Relaxed structures: P4/nmm ThOTe(001) on Fd-3m Si(100)

4 cells of ThOTe(001) on 5 of Si(100), with [010] along [01-3]; the film is strained by +3.9% and +3.9% in the plane and −6.0% along its normal. The learned potential PET-MAD placed the film on the substrate, for up to three pairs of terminations. DFT then relaxed up to 6 Å on each side of the interface, with the rest of the substrate held and the rest of the film rigid, and the same atoms of each slab alone.

The strained slab of P4/nmm ThOTe(001) alone (24 O, 24 Te and 24 Th atoms), relaxed in r2SCAN+rVV10:
72
Lattice="3.8403 7.6806 0 -7.6806 3.8403 0 0 0 33.6" pbc="T T F"
Te -2.08 3.299 6.893
Te -5.921 5.219 6.893
Te -0.16 7.14 6.893
Te -4 9.059 6.893
Th 0.799 4.259 8.41
Th -3.041 6.179 8.41
Th 2.72 8.099 8.41
Th -1.121 10.02 8.41
O -0.16 2.34 9.594
O -4 4.26 9.594
O -1.119 5.219 9.594
O 1.76 6.18 9.594
O -4.96 7.139 9.594
O -2.08 8.1 9.594
O 0.801 9.059 9.594
O -3.04 10.979 9.594
Th -2.08 3.298 10.78
Th -5.92 5.219 10.78
Th -0.16 7.139 10.78
Th -4 9.059 10.78
Te 0.801 4.259 12.198
Te -3.04 6.179 12.198
Te 2.721 8.099 12.198
Te -1.119 10.019 12.198
Te -2.079 3.299 14.201
Te -5.919 5.22 14.201
Te -0.159 7.14 14.201
Te -3.999 9.06 14.201
Th 0.801 4.257 15.603
Th -3.039 6.178 15.603
Th 2.722 8.098 15.603
Th -1.119 10.018 15.603
O -0.16 2.341 16.801
O -4 4.261 16.801
O -1.121 5.221 16.803
O 1.76 6.181 16.801
O -4.961 7.141 16.803
O -2.08 8.101 16.801
O 0.799 9.062 16.803
O -3.041 10.982 16.803
Th -2.079 3.299 17.995
Th -5.92 5.219 17.995
Th -0.159 7.139 17.995
Th -3.999 9.059 17.995
Te 0.801 4.259 19.403
Te -3.04 6.179 19.403
Te 2.721 8.099 19.403
Te -1.119 10.019 19.403
Te -2.079 3.299 21.407
Te -5.919 5.22 21.407
Te -0.159 7.14 21.407
Te -3.999 9.06 21.407
Th 0.797 4.258 22.804
Th -3.043 6.178 22.804
Th 2.717 8.098 22.804
Th -1.123 10.018 22.804
O -0.162 2.341 23.977
O -4.002 4.261 23.977
O -1.123 5.222 23.98
O 1.758 6.181 23.977
O -4.963 7.142 23.98
O -2.082 8.101 23.977
O 0.797 9.062 23.98
O -3.043 10.982 23.98
Th -2.085 3.297 25.107
Th -5.925 5.217 25.107
Th -0.165 7.137 25.107
Th -4.005 9.057 25.107
Te 0.794 4.261 26.6
Te -3.046 6.181 26.6
Te 2.715 8.101 26.6
Te -1.126 10.021 26.6
